Relaxed structures from a DFT study of Cr on Ti's site at the prismatic ⟨a⟩ edge dislocation in Ti (P63/mmc)

They can include metastable forms and reference structures, such as a clean host or a free molecule. Learned potentials proposed many of the starting structures, and made any amorphous part.

The defect in the dipole's cell (CrTi647), relaxed in PBEsol with the first 420 atoms held:
648
Lattice="39.0903 0 0 1.3669 30.2865 0 0 0 9.1859" pbc="T T T"
Ti 26.39 1.419 0.001
Ti 32.385 1.411 0.001
Ti 23.411 1.481 0.001
Ti 35.373 1.464 0.001
Ti 38.375 1.549 0.001
Ti 20.424 1.571 0.001
Ti 2.349 1.72 0.001
Ti 17.387 1.731 0.001
Ti 5.351 1.794 0.001
Ti 8.366 1.8 0.001
Ti 11.387 1.804 0.001
Ti 14.396 1.802 0.001
Ti 24.913 3.932 0.001
Ti 27.893 3.876 0.001
Ti 30.874 3.868 0.001
Ti 33.861 3.909 0.001
Ti 21.937 4.013 0.001
Ti 36.849 3.979 0.001
Ti 0.764 4.079 0.001
Ti 18.945 4.115 0.001
Ti 3.854 4.269 0.001
Ti 6.862 4.295 0.001
Ti 9.87 4.295 0.001
Ti 12.877 4.305 0.001
Ti 15.878 4.289 0.001
Ti 26.432 6.398 0.001
Ti 29.382 6.362 0.001
Ti 32.337 6.375 0.001
Ti 35.302 6.436 0.001
Ti 23.477 6.478 0.001
Ti 38.282 6.525 0.001
Ti 2.228 6.642 0.002
Ti 20.506 6.574 0.001
Ti 17.483 6.685 0.001
Ti 5.391 6.898 0.001
Ti 8.375 6.884 0.002
Ti 11.351 6.891 0.001
Ti 14.333 6.92 0.001
Ti 27.943 8.894 0.002
Ti 30.827 8.877 0.002
Ti 33.71 8.913 0.002
Ti 25.071 8.961 0.001
Ti 36.578 9 0.001
Ti 22.211 9.059 0.001
Ti 39.423 9.109 0.001
Ti 19.377 9.171 0.001
Ti 3.113 9.296 0.001
Ti 16.602 9.344 0.001
Ti 5.839 9.607 0.001
Ti 8.523 9.632 0
Ti 11.192 9.638 0.001
Ti 13.875 9.627 0
Ti 20.923 11.703 0.001
Ti 1.561 11.802 0.001
Ti 18.141 11.864 0.001
Ti 4.327 12.024 0.001
Ti 15.372 12.058 0
Ti 7.117 12.158 0
Ti 9.85 12.176 0
Ti 12.583 12.172 0
Ti 19.621 14.385 0.001
Ti 2.85 14.49 0
Ti 16.836 14.532 0
Ti 5.649 14.619 0
Ti 14.035 14.642 0
Ti 8.451 14.713 0
Ti 11.234 14.721 0
Ti 18.288 17.035 0.001
Ti 4.19 17.102 0
Ti 15.478 17.134 0
Ti 7.008 17.199 0
Ti 12.66 17.216 0
Ti 9.834 17.254 0
Ti 16.933 19.626 0.001
Ti 5.546 19.679 0
Ti 8.393 19.742 0
Ti 14.098 19.705 0
Ti 11.25 19.751 0
Ti 4.048 22.139 0
Ti 18.423 22.095 0.001
Ti 6.919 22.209 0
Ti 9.806 22.24 0
Ti 12.693 22.23 0
Ti 15.567 22.177 0
Ti 2.381 24.583 0.001
Ti 17.145 24.63 0.001
Ti 5.343 24.656 0.001
Ti 8.299 24.703 0.001
Ti 11.252 24.716 0.001
Ti 14.201 24.69 0
Ti 3.774 27.076 0.001
Ti 6.763 27.138 0.001
Ti 15.732 27.129 0.001
Ti 18.709 27.059 0.001
Ti 9.754 27.17 0.001
Ti 12.748 27.167 0.001
Ti 23.264 29.322 0.001
Ti 38.268 29.313 0.001
Ti 2.236 29.48 0.001
Ti 20.234 29.476 0.001
Ti 5.241 29.573 0.001
Ti 8.236 29.614 0.001
Ti 11.249 29.623 0.001
Ti 14.257 29.614 0.001
Ti 17.243 29.571 0.001
Ti 21.884 0.766 2.297
Ti 36.899 0.769 2.298
Ti 0.867 0.935 2.298
Ti 18.854 0.921 2.297
Ti 3.864 1.004 2.298
Ti 6.856 1.041 2.298
Ti 9.875 1.048 2.298
Ti 12.889 1.037 2.298
Ti 15.872 0.995 2.297
Ti 26.385 3.129 2.298
Ti 29.379 3.104 2.298
Ti 32.376 3.125 2.298
Ti 23.403 3.187 2.298
Ti 35.368 3.178 2.298
Ti 20.412 3.292 2.297
Ti 38.373 3.281 2.298
Ti 2.346 3.454 2.298
Ti 5.339 3.489 2.298
Ti 8.357 3.471 2.298
Ti 11.383 3.473 2.298
Ti 14.395 3.491 2.297
Ti 17.376 3.454 2.297
Ti 24.949 5.619 2.298
Ti 27.9 5.572 2.298
Ti 30.854 5.567 2.298
Ti 33.814 5.604 2.298
Ti 22 5.694 2.297
Ti 36.776 5.669 2.298
Ti 0.678 5.772 2.298
Ti 19.022 5.796 2.297
Ti 3.771 5.925 2.298
Ti 6.843 5.861 2.298
Ti 9.865 5.852 2.298
Ti 12.887 5.869 2.298
Ti 15.95 5.94 2.297
Ti 29.377 8.042 2.298
Ti 23.627 8.146 2.298
Ti 26.494 8.072 2.298
Ti 32.266 8.056 2.298
Ti 35.148 8.111 2.298
Ti 20.787 8.239 2.297
Ti 38.002 8.199 2.298
Ti 1.756 8.311 2.298
Ti 7.156 8.42 2.299
Ti 9.861 8.409 2.297
Ti 12.566 8.43 2.298
Ti 17.958 8.35 2.297
Ti 4.507 8.522 2.297
Ti 15.214 8.545 2.297
Ti 22.278 10.708 2.297
Ti 19.467 10.822 2.297
Ti 39.325 10.765 2.298
Ti 3.027 10.933 2.298
Ti 8.491 11.031 2.296
Ti 11.216 11.036 2.297
Ti 16.682 10.976 2.297
Ti 5.783 11.106 2.297
Ti 13.925 11.126 2.296
Ti 20.94 13.322 2.297
Ti 1.539 13.408 2.297
Ti 18.159 13.468 2.297
Ti 4.312 13.583 2.297
Ti 15.382 13.616 2.296
Ti 7.101 13.678 2.296
Ti 9.845 13.676 2.296
Ti 12.59 13.691 2.296
Ti 19.62 15.993 2.297
Ti 2.842 16.089 2.297
Ti 16.836 16.133 2.297
Ti 5.642 16.208 2.297
Ti 14.029 16.231 2.296
Ti 8.444 16.283 2.297
Ti 11.225 16.29 2.296
Ti 4.16 18.729 2.297
Ti 18.306 18.656 2.297
Ti 6.988 18.82 2.297
Ti 12.653 18.835 2.297
Ti 15.484 18.76 2.297
Ti 9.82 18.866 2.297
Ti 5.482 21.335 2.297
Ti 16.987 21.277 2.297
Ti 8.358 21.395 2.297
Ti 11.242 21.402 2.297
Ti 14.12 21.357 2.297
Ti 3.851 23.811 2.297
Ti 15.668 23.847 2.297
Ti 18.626 23.76 2.297
Ti 6.816 23.886 2.297
Ti 9.772 23.919 2.297
Ti 12.721 23.905 2.297
Ti 20.179 26.227 2.297
Ti 2.291 26.268 2.297
Ti 5.279 26.346 2.297
Ti 17.201 26.312 2.297
Ti 8.265 26.399 2.297
Ti 11.247 26.414 2.297
Ti 14.226 26.38 2.297
Ti 21.695 28.668 2.297
Ti 39.85 28.698 2.297
Ti 3.764 28.789 2.297
Ti 6.75 28.849 2.297
Ti 15.731 28.833 2.297
Ti 18.706 28.764 2.297
Ti 9.744 28.885 2.297
Ti 12.745 28.879 2.297
Ti 26.39 1.419 4.594
Ti 32.385 1.41 4.594
Ti 23.411 1.481 4.594
Ti 35.373 1.464 4.594
Ti 38.375 1.549 4.594
Ti 20.424 1.571 4.594
Ti 2.349 1.72 4.594
Ti 17.387 1.73 4.594
Ti 5.351 1.794 4.594
Ti 8.366 1.8 4.594
Ti 11.387 1.803 4.594
Ti 14.396 1.802 4.594
Ti 24.913 3.932 4.594
Ti 27.893 3.875 4.594
Ti 30.874 3.868 4.594
Ti 33.861 3.909 4.594
Ti 21.937 4.013 4.594
Ti 36.849 3.979 4.594
Ti 0.764 4.079 4.594
Ti 18.945 4.115 4.594
Ti 3.854 4.269 4.594
Ti 6.862 4.295 4.594
Ti 9.87 4.295 4.594
Ti 12.877 4.305 4.594
Ti 15.878 4.289 4.594
Ti 26.432 6.398 4.594
Ti 29.382 6.362 4.594
Ti 32.337 6.375 4.594
Ti 35.302 6.436 4.594
Ti 23.477 6.478 4.594
Ti 38.282 6.525 4.594
Ti 2.228 6.642 4.595
Ti 20.506 6.574 4.594
Ti 17.483 6.685 4.594
Ti 5.39 6.898 4.594
Ti 8.375 6.884 4.595
Ti 11.351 6.89 4.594
Ti 14.332 6.92 4.594
Ti 27.943 8.894 4.594
Ti 30.827 8.877 4.595
Ti 33.71 8.913 4.595
Ti 25.071 8.961 4.594
Ti 36.578 9 4.594
Ti 22.211 9.059 4.594
Ti 39.423 9.109 4.594
Ti 19.377 9.171 4.594
Ti 3.113 9.296 4.594
Ti 16.602 9.344 4.594
Ti 5.839 9.607 4.594
Ti 8.523 9.632 4.593
Ti 11.192 9.638 4.594
Ti 13.875 9.628 4.593
Ti 20.923 11.703 4.594
Ti 1.561 11.802 4.594
Ti 18.142 11.864 4.594
Ti 4.327 12.024 4.593
Ti 15.372 12.058 4.593
Ti 7.117 12.158 4.593
Ti 9.85 12.176 4.593
Ti 12.583 12.172 4.593
Ti 19.621 14.385 4.594
Ti 2.85 14.49 4.593
Ti 16.836 14.532 4.593
Ti 5.649 14.619 4.593
Ti 14.035 14.642 4.593
Ti 8.451 14.714 4.593
Ti 11.234 14.721 4.593
Ti 18.288 17.035 4.594
Ti 4.19 17.102 4.593
Ti 15.478 17.134 4.593
Ti 7.008 17.199 4.593
Ti 12.66 17.216 4.593
Ti 9.834 17.254 4.593
Ti 16.933 19.626 4.593
Ti 5.546 19.679 4.593
Ti 8.393 19.742 4.593
Ti 14.098 19.705 4.593
Ti 11.25 19.751 4.593
Ti 4.048 22.139 4.593
Ti 18.423 22.095 4.593
Ti 6.919 22.209 4.593
Ti 9.806 22.24 4.593
Ti 12.693 22.23 4.593
Ti 15.567 22.177 4.593
Ti 2.381 24.582 4.593
Ti 17.145 24.63 4.593
Ti 5.343 24.656 4.594
Ti 8.299 24.703 4.593
Ti 11.252 24.716 4.593
Ti 14.201 24.69 4.593
Ti 3.774 27.076 4.594
Ti 6.763 27.138 4.594
Ti 15.732 27.129 4.594
Ti 18.709 27.059 4.594
Ti 9.754 27.17 4.594
Ti 12.748 27.167 4.594
Ti 23.264 29.322 4.594
Ti 38.268 29.313 4.594
Ti 2.236 29.48 4.594
Ti 20.234 29.476 4.594
Ti 5.241 29.573 4.594
Ti 8.236 29.614 4.594
Ti 11.249 29.623 4.594
Ti 14.257 29.615 4.594
Ti 17.243 29.571 4.594
Ti 21.884 0.766 6.89
Ti 36.899 0.769 6.89
Ti 0.867 0.935 6.891
Ti 18.854 0.92 6.89
Ti 3.864 1.004 6.89
Ti 6.856 1.041 6.891
Ti 9.875 1.048 6.891
Ti 12.889 1.037 6.89
Ti 15.872 0.995 6.89
Ti 26.385 3.129 6.891
Ti 29.379 3.104 6.891
Ti 32.376 3.125 6.891
Ti 23.403 3.187 6.89
Ti 35.368 3.178 6.891
Ti 20.412 3.292 6.89
Ti 38.373 3.281 6.891
Ti 2.346 3.454 6.891
Ti 5.339 3.489 6.891
Ti 8.357 3.471 6.891
Ti 11.383 3.473 6.891
Ti 14.395 3.491 6.89
Ti 17.376 3.454 6.89
Ti 24.949 5.619 6.891
Ti 27.901 5.572 6.891
Ti 30.854 5.567 6.891
Ti 33.814 5.604 6.891
Ti 22 5.694 6.89
Ti 36.776 5.669 6.891
Ti 0.678 5.773 6.891
Ti 19.022 5.796 6.89
Ti 3.771 5.925 6.891
Ti 6.843 5.861 6.89
Ti 9.865 5.852 6.891
Ti 12.887 5.869 6.891
Ti 15.95 5.94 6.89
Ti 29.377 8.042 6.891
Ti 23.627 8.146 6.891
Ti 26.494 8.072 6.891
Ti 32.266 8.056 6.891
Ti 35.148 8.111 6.891
Ti 20.787 8.239 6.89
Ti 38.002 8.199 6.891
Ti 1.756 8.311 6.891
Ti 7.156 8.42 6.893
Ti 9.861 8.409 6.89
Ti 12.566 8.43 6.89
Ti 17.958 8.35 6.89
Ti 4.507 8.522 6.89
Ti 15.214 8.545 6.89
Ti 22.278 10.708 6.89
Ti 19.467 10.822 6.89
Ti 39.325 10.765 6.891
Ti 3.027 10.933 6.891
Ti 8.491 11.031 6.889
Ti 11.216 11.037 6.89
Ti 16.682 10.977 6.89
Ti 5.783 11.106 6.89
Ti 13.925 11.126 6.889
Ti 20.94 13.322 6.89
Ti 1.539 13.408 6.89
Ti 18.159 13.468 6.89
Ti 4.312 13.583 6.89
Ti 15.382 13.616 6.889
Ti 7.101 13.678 6.889
Ti 9.845 13.676 6.89
Ti 12.59 13.691 6.889
Ti 19.62 15.993 6.89
Ti 2.842 16.089 6.89
Ti 16.835 16.133 6.89
Ti 5.642 16.209 6.89
Ti 14.029 16.231 6.89
Ti 8.444 16.283 6.89
Ti 11.226 16.29 6.89
Ti 4.16 18.729 6.89
Ti 18.306 18.656 6.89
Ti 6.988 18.82 6.89
Ti 12.653 18.835 6.89
Ti 15.484 18.76 6.89
Ti 9.82 18.866 6.89
Ti 5.482 21.335 6.89
Ti 16.987 21.277 6.89
Ti 8.358 21.395 6.89
Ti 11.242 21.402 6.89
Ti 14.12 21.357 6.89
Ti 3.851 23.811 6.89
Ti 15.668 23.847 6.89
Ti 18.626 23.76 6.89
Ti 6.816 23.886 6.89
Ti 9.772 23.919 6.89
Ti 12.721 23.905 6.89
Ti 20.179 26.227 6.89
Ti 2.291 26.268 6.89
Ti 5.279 26.346 6.89
Ti 17.201 26.312 6.89
Ti 8.265 26.399 6.89
Ti 11.247 26.414 6.89
Ti 14.226 26.38 6.89
Ti 21.695 28.668 6.89
Ti 39.85 28.698 6.89
Ti 3.764 28.789 6.89
Ti 6.75 28.849 6.89
Ti 15.731 28.832 6.89
Ti 18.706 28.764 6.89
Ti 9.744 28.885 6.89
Ti 12.745 28.879 6.89
Ti 29.385 11.419 0.002
Ti 32.225 11.43 0
Ti 26.556 11.484 0.001
Ti 35.057 11.507 0.004
Ti 23.731 11.578 0
Ti 37.871 11.627 0.001
Ti 27.999 14.019 -0.001
Ti 30.787 13.968 0.003
Ti 33.59 14.026 0.002
Ti 25.195 14.11 -0.001
Ti 36.387 14.141 0
Ti 22.402 14.231 0.002
Ti 39.163 14.314 0.007
Ti 26.652 16.637 0.004
Ti 29.428 16.579 0.004
Ti 34.928 16.649 0.043
Ti 23.866 16.758 0.003
Ti 21.085 16.902 0.001
Ti 33.506 19.119 0.023
Ti 28.105 19.182 0.004
Ti 19.76 19.525 0.001
Ti 38.987 19.467 0.022
Ti 2.713 19.585 0.004
Ti 24.059 21.878 0.001
Ti 37.399 21.939 0.016
Ti 21.254 21.997 0
Ti 23.089 24.448 -0.001
Ti 26.2 24.352 0.001
Ti 29.266 24.399 0.004
Ti 32.279 24.382 0.043
Ti 20.099 24.549 0.001
Ti 38.47 24.47 0.035
Ti 24.738 26.794 0.004
Ti 27.743 26.777 0.011
Ti 33.807 26.75 0.018
Ti 21.704 26.945 0
Ti 39.863 26.964 -0.001
Ti 29.248 29.224 -0.001
Ti 32.275 29.214 0.008
Ti 30.841 19.311 0.132
Ti 29.437 21.834 0.107
Ti 34.632 21.728 0.206
Ti 24.877 0.682 2.297
Ti 27.879 0.655 2.298
Ti 30.886 0.656 2.297
Ti 33.894 0.682 2.297
Ti 27.948 10.547 2.298
Ti 30.806 10.534 2.298
Ti 25.107 10.614 2.297
Ti 33.66 10.573 2.298
Ti 36.503 10.656 2.298
Ti 29.373 13.035 2.298
Ti 32.211 13.05 2.298
Ti 26.553 13.107 2.297
Ti 35.033 13.143 2.298
Ti 23.743 13.201 2.297
Ti 37.841 13.248 2.297
Ti 30.779 15.54 2.298
Ti 27.99 15.593 2.298
Ti 33.567 15.613 2.298
Ti 25.192 15.699 2.297
Ti 36.396 15.742 2.298
Ti 22.402 15.837 2.297
Ti 39.162 15.934 2.297
Ti 32.16 18.044 2.298
Ti 29.398 18.109 2.297
Ti 26.643 18.174 2.298
Ti 23.881 18.349 2.297
Ti 34.899 18.335 2.297
Ti 37.626 18.404 2.297
Ti 21.107 18.516 2.297
Ti 1.348 18.591 2.297
Ti 28.079 20.626 2.299
Cr 30.405 20.637 2.296
Ti 32.838 20.718 2.297
Ti 36.075 20.824 2.297
Ti 25.398 20.856 2.297
Ti 22.649 21.047 2.297
Ti 38.843 21.144 2.297
Ti 2.59 21.24 2.297
Ti 19.838 21.174 2.297
Ti 30.789 23.254 2.297
Ti 27.79 23.363 2.298
Ti 24.653 23.547 2.298
Ti 33.859 23.524 2.297
Ti 36.824 23.578 2.297
Ti 21.613 23.661 2.297
Ti 39.975 23.701 2.297
Ti 26.248 25.975 2.298
Ti 29.292 25.96 2.297
Ti 32.233 26.003 2.297
Ti 35.326 25.996 2.297
Ti 23.177 26.12 2.297
Ti 38.379 26.184 2.297
Ti 24.735 28.517 2.297
Ti 27.736 28.472 2.297
Ti 30.743 28.461 2.297
Ti 33.788 28.478 2.297
Ti 36.782 28.538 2.297
Ti 34.632 21.729 4.388
Ti 30.84 19.311 4.462
Ti 29.437 21.835 4.489
Ti 29.389 1.384 4.599
Ti 29.385 11.419 4.594
Ti 32.225 11.43 4.596
Ti 26.556 11.484 4.595
Ti 35.057 11.507 4.591
Ti 23.731 11.578 4.595
Ti 37.871 11.627 4.595
Ti 27.999 14.019 4.596
Ti 30.786 13.968 4.593
Ti 33.59 14.026 4.594
Ti 25.195 14.11 4.596
Ti 36.387 14.141 4.595
Ti 22.402 14.231 4.593
Ti 39.163 14.314 4.587
Ti 32.145 16.548 4.602
Ti 26.651 16.637 4.592
Ti 29.428 16.579 4.591
Ti 34.928 16.649 4.552
Ti 23.866 16.758 4.592
Ti 37.694 16.816 4.603
Ti 21.085 16.902 4.594
Ti 1.383 16.988 4.605
Ti 33.507 19.119 4.571
Ti 28.105 19.18 4.592
Ti 25.348 19.255 4.599
Ti 22.565 19.403 4.596
Ti 19.76 19.525 4.594
Ti 38.987 19.468 4.572
Ti 2.713 19.585 4.589
Ti 26.772 21.755 4.618
Ti 24.059 21.878 4.592
Ti 37.399 21.938 4.578
Ti 1.167 22.044 4.612
Ti 21.253 21.997 4.594
Ti 35.383 24.323 4.64
Ti 23.089 24.449 4.595
Ti 26.2 24.353 4.594
Ti 29.266 24.4 4.59
Ti 32.28 24.381 4.552
Ti 20.099 24.549 4.593
Ti 38.47 24.47 4.559
Ti 24.738 26.795 4.591
Ti 27.743 26.776 4.583
Ti 30.771 26.792 4.619
Ti 33.807 26.751 4.577
Ti 36.807 26.801 4.598
Ti 21.704 26.945 4.594
Ti 39.862 26.963 4.595
Ti 29.248 29.224 4.596
Ti 32.275 29.214 4.587
Ti 35.27 29.245 4.603
Ti 26.251 29.253 4.596
Ti 36.219 19.309 4.672
Ti 32.09 21.854 4.804
Ti 30.903 0.646 6.891
Ti 24.876 0.684 6.89
Ti 27.868 0.655 6.89
Ti 33.893 0.686 6.89
Ti 27.948 10.547 6.891
Ti 30.804 10.533 6.891
Ti 25.108 10.615 6.89
Ti 33.662 10.571 6.891
Ti 36.502 10.656 6.891
Ti 29.372 13.031 6.891
Ti 26.552 13.109 6.891
Ti 32.211 13.053 6.891
Ti 35.035 13.126 6.891
Ti 23.742 13.205 6.89
Ti 37.849 13.25 6.891
Ti 30.779 15.545 6.891
Ti 27.988 15.604 6.891
Ti 33.597 15.611 6.891
Ti 25.197 15.712 6.89
Ti 36.37 15.737 6.89
Ti 22.405 15.836 6.89
Ti 39.157 15.9 6.89
Ti 29.446 18.101 6.89
Ti 32.122 18.072 6.89
Ti 34.889 18.142 6.89
Ti 26.675 18.176 6.891
Ti 23.887 18.342 6.89
Ti 37.697 18.427 6.89
Ti 21.107 18.514 6.89
Ti 1.343 18.632 6.89
Ti 33.453 20.534 6.89
Ti 28.114 20.642 6.89
Ti 30.744 20.598 6.89
Ti 25.4 20.846 6.89
Ti 22.651 21.049 6.89
Ti 35.979 21.078 6.89
Ti 38.786 21.099 6.89
Ti 2.605 21.237 6.89
Ti 19.838 21.173 6.89
Ti 33.741 23.316 6.891
Ti 27.764 23.386 6.89
Ti 30.746 23.432 6.89
Ti 24.666 23.544 6.891
Ti 37.017 23.622 6.89
Ti 21.611 23.661 6.89
Ti 39.953 23.734 6.89
Ti 26.239 25.991 6.891
Ti 29.234 25.971 6.89
Ti 32.308 25.952 6.89
Ti 35.296 26.016 6.89
Ti 23.181 26.121 6.89
Ti 38.375 26.156 6.89
Ti 24.727 28.518 6.89
Ti 27.738 28.463 6.89
Ti 30.762 28.485 6.89
Ti 33.765 28.451 6.89
Ti 36.798 28.535 6.89
Ti 32.089 21.854 8.977
Ti 36.219 19.309 9.108
Ti 35.385 24.323 9.14
Ti 29.388 1.384 9.182
Ti 32.145 16.549 9.179
Ti 37.694 16.816 9.177
Ti 1.383 16.988 9.175
Ti 25.348 19.255 9.182
Ti 22.566 19.403 9.185
Ti 26.773 21.755 9.156
Ti 1.168 22.045 9.168
Ti 30.771 26.792 9.162
Ti 36.807 26.802 9.183
Ti 35.27 29.245 9.178
Ti 26.251 29.253 9.185
